Relaxed surfaces of CaIn2Zr2Nb (P4/mmm)

Miller indices refer to the conventional cell with roughly a = 3.5 Å, c = 11.1 Å. A slab's termination, or an adsorbate's site, needn't be the most stable one. Unless it was free, the lattice is the bulk crystal's, which may come from another functional.

A (001) slab (1 Ca, 2 In, 1 Nb and 2 Zr atoms), relaxed in PBEsol with the first 2 atoms held:
6
Lattice="3.5251 0 0 0 3.5251 0 0 0 23.8186" pbc="T T F"
Nb 1.763 1.763 10.842
Zr 0 0 12.396
In 1.763 1.763 7.563
Zr 0 0 9.274
In 1.763 1.763 14.184
Ca 0 0 16.223

A (001) slab (2 Ca, 4 In, 2 Nb and 4 Zr atoms), relaxed in PBEsol:
12
Lattice="3.5251 0 0 0 7.0502 0 0 0 25.9531" pbc="T T F"
Ca 0 0 7.803
In 1.763 1.947 9.615
In 1.763 5.103 9.615
Zr 0 0 11.368
Zr 0 3.525 11.474
Nb 1.763 1.763 12.977
Nb 1.763 5.288 12.977
Zr 0 0 14.479
Zr 0 3.525 14.586
In 1.763 1.578 16.338
In 1.763 5.472 16.338
Ca 0 3.525 18.151
